Relaxed structures: P63/mmc C(0001) on P4/nmm SnO(001)

17 cells of C(0001) on 6 of SnO(001), with [7-5-20] along [120]; the film is strained by +1.8% and −4.3% in the plane and −0.2% along its normal. The learned potential PET-MAD placed the film on the substrate, for up to three pairs of terminations. DFT then relaxed up to 6 Å on each side of the interface, with the rest of the substrate held and the rest of the film rigid, and the same atoms of each slab alone.

The interface (C136O60Sn60), relaxed in r2SCAN+rVV10:
256
Lattice="3.7972 7.5945 0 -7.5945 7.5945 0 0 0 50.4" pbc="T T F"
Sn -0.005 1.901 7.241
Sn -3.802 5.698 7.241
Sn -0.005 5.698 7.241
Sn -3.802 9.496 7.241
Sn -0.005 9.496 7.241
Sn -3.802 13.293 7.241
O -0.006 3.801 8.403
O -1.905 5.699 8.403
O 1.892 5.699 8.403
O -3.803 7.598 8.403
O -0.006 7.598 8.403
O 3.792 7.598 8.403
O -5.702 9.496 8.403
O -1.905 9.496 8.403
O 1.892 9.496 8.403
O -3.803 11.395 8.403
O -0.006 11.395 8.403
O -1.905 13.294 8.403
Sn -1.903 3.8 9.556
Sn 1.894 3.801 9.556
Sn -5.7 7.598 9.556
Sn -1.903 7.598 9.556
Sn 1.894 7.598 9.556
Sn -1.903 11.395 9.556
Sn 0 1.899 12.147
Sn -3.797 5.696 12.147
Sn 0 5.696 12.147
Sn -3.797 9.493 12.147
Sn 0 9.493 12.147
Sn -3.797 13.29 12.147
O 0 0 13.299
O -1.899 1.899 13.299
O -3.797 3.797 13.299
O 0 3.797 13.299
O -5.696 5.696 13.299
O -1.899 5.696 13.299
O 1.899 5.696 13.299
O -3.797 7.595 13.299
O 0 7.595 13.299
O -5.696 9.493 13.299
O -1.899 9.493 13.299
O -3.797 11.392 13.299
Sn -1.899 3.797 14.45
Sn 1.899 3.797 14.45
Sn -5.696 7.594 14.45
Sn -1.899 7.595 14.45
Sn 1.899 7.595 14.45
Sn -1.899 11.392 14.45
Sn 0 1.899 16.918
Sn -3.797 5.696 16.918
Sn 0 5.696 16.918
Sn -3.797 9.493 16.918
Sn 0 9.493 16.918
Sn -3.797 13.29 16.918
O 0 0 18.069
O -1.899 1.899 18.069
O -3.797 3.797 18.069
O 0 3.797 18.069
O -5.696 5.696 18.069
O -1.899 5.696 18.069
O 1.899 5.696 18.069
O -3.797 7.595 18.069
O 0 7.595 18.069
O -5.696 9.493 18.069
O -1.899 9.493 18.069
O -3.797 11.392 18.069
Sn -1.899 3.797 19.221
Sn 1.899 3.797 19.221
Sn -5.696 7.594 19.221
Sn -1.899 7.595 19.221
Sn 1.899 7.595 19.221
Sn -1.899 11.392 19.221
Sn 0 1.899 21.688
Sn -3.797 5.696 21.688
Sn 0 5.696 21.688
Sn -3.797 9.493 21.688
Sn 0 9.493 21.688
Sn -3.797 13.29 21.688
O 0 0 22.84
O -1.899 1.899 22.84
O -3.797 3.797 22.84
O 0 3.797 22.84
O -5.696 5.696 22.84
O -1.899 5.696 22.84
O 1.899 5.696 22.84
O -3.797 7.595 22.84
O 0 7.595 22.84
O -5.696 9.493 22.84
O -1.899 9.493 22.84
O -3.797 11.392 22.84
Sn -1.899 3.797 23.992
Sn 1.899 3.797 23.992
Sn -5.696 7.594 23.992
Sn -1.899 7.595 23.992
Sn 1.899 7.595 23.992
Sn -1.899 11.392 23.992
Sn -0.001 1.9 26.495
Sn -3.798 5.697 26.491
Sn 0.001 5.694 26.493
Sn -3.801 9.492 26.489
Sn -0.001 9.495 26.491
Sn -3.799 13.294 26.491
O -0.002 0.002 27.645
O -3.799 3.8 27.641
O 0.005 3.796 27.647
O -5.698 5.7 27.64
O -1.897 5.694 27.641
O 1.9 5.694 27.644
O -3.8 7.593 27.642
O 0 7.595 27.638
O -5.695 9.49 27.644
O -1.901 9.495 27.638
O 1.896 9.494 27.643
O -3.798 11.392 27.635
Sn -1.901 3.799 28.798
Sn -5.697 7.593 28.803
Sn -1.9 7.598 28.794
Sn 1.896 7.595 28.798
Sn -5.691 11.389 28.801
Sn -1.902 11.394 28.795
C -3.432 5.395 32.549
C -4.545 6.275 32.546
C -2.091 13.437 32.549
C -0.3 1.363 32.568
C -0.08 2.718 32.572
C 1.263 3.149 32.572
C -2.538 3.162 32.569
C -1.196 3.594 32.574
C -3.652 4.04 32.558
C 1.483 4.503 32.57
C -0.974 4.949 32.566
C 0.369 5.383 32.566
C -2.088 5.826 32.559
C 3.046 6.29 32.562
C 0.591 6.737 32.569
C -1.868 7.181 32.567
C 1.933 7.17 32.574
C -4.325 7.63 32.557
C -0.525 7.614 32.566
C -6.782 8.077 32.563
C -2.981 8.06 32.562
C -5.438 8.509 32.564
C 2.154 8.524 32.574
C -0.304 8.969 32.559
C -2.763 9.415 32.553
C 1.04 9.402 32.567
C -1.419 9.847 32.556
C -5.218 9.864 32.564
C -3.875 10.297 32.552
C -1.198 11.201 32.56
C -3.654 11.652 32.554
C -2.31 12.082 32.556
C -4.769 12.53 32.56
C -3.205 14.317 32.555
C -1.306 2.258 35.897
C 0.037 2.692 35.896
C -2.419 3.138 35.896
C 0.258 4.047 35.896
C -2.2 4.493 35.895
C 1.601 4.477 35.896
C -4.656 4.938 35.893
C -0.857 4.925 35.896
C -3.314 5.372 35.894
C -5.769 5.819 35.894
C 1.821 5.832 35.897
C -0.633 6.279 35.896
C -3.092 6.727 35.894
C 0.709 6.713 35.898
C -5.549 7.173 35.895
C -1.749 7.157 35.895
C -4.207 7.606 35.894
C 3.387 7.618 35.897
C -6.663 8.053 35.896
C 0.929 8.067 35.897
C -1.529 8.512 35.895
C 2.272 8.497 35.898
C -0.186 8.944 35.896
C -3.984 8.961 35.893
C -6.444 9.408 35.895
C -2.642 9.393 35.894
C -5.1 9.837 35.894
C 0.036 10.299 35.895
C -2.423 10.748 35.894
C -4.879 11.192 35.895
C -1.079 11.177 35.894
C -3.537 11.627 35.894
C -3.314 12.981 35.895
C -4.43 13.858 35.897
C -0.406 1.486 39.235
C -0.183 2.84 39.235
C -2.64 3.287 39.235
C 1.157 3.272 39.235
C -1.3 3.719 39.235
C -3.757 4.166 39.235
C 1.38 4.627 39.235
C -1.077 5.073 39.235
C -3.534 5.52 39.235
C 0.264 5.506 39.235
C -2.193 5.953 39.235
C -4.651 6.4 39.235
C 2.944 6.414 39.235
C 0.487 6.86 39.235
C -1.97 7.307 39.235
C 1.827 7.293 39.235
C -0.63 7.74 39.235
C -4.427 7.754 39.235
C -6.884 8.201 39.235
C -3.087 8.187 39.235
C -5.544 8.633 39.235
C 2.05 8.647 39.235
C -0.407 9.094 39.235
C -2.864 9.541 39.235
C 0.934 9.527 39.235
C -5.321 9.988 39.235
C -1.523 9.974 39.235
C -3.98 10.42 39.235
C -1.3 11.328 39.235
C -3.757 11.774 39.235
C -2.417 12.207 39.235
C -4.874 12.654 39.235
C -2.194 13.561 39.235
C -3.31 14.441 39.235
C 0.929 2.057 42.808
C -1.528 2.504 42.808
C -0.187 2.936 42.808
C -2.644 3.383 42.808
C 0.036 4.291 42.808
C -2.421 4.738 42.808
C 1.376 4.723 42.808
C -4.878 5.184 42.808
C -1.081 5.17 42.808
C -3.538 5.617 42.808
C -5.995 6.064 42.808
C 1.599 6.078 42.808
C -0.858 6.525 42.808
C 2.94 6.51 42.808
C -3.315 6.971 42.808
C 0.483 6.957 42.808
C -5.772 7.418 42.808
C -1.974 7.404 42.808
C -4.431 7.85 42.808
C 3.163 7.865 42.808
C -6.888 8.297 42.808
C 0.706 8.312 42.808
C 2.046 8.744 42.808
C -1.751 8.758 42.808
C -4.208 9.205 42.808
C -0.411 9.191 42.808
C -2.868 9.637 42.808
C -5.325 10.084 42.808
C -0.188 10.545 42.808
C -2.645 10.992 42.808
C -5.102 11.439 42.808
C -1.304 11.424 42.808
C -3.761 11.871 42.808
C -3.538 13.226 42.808
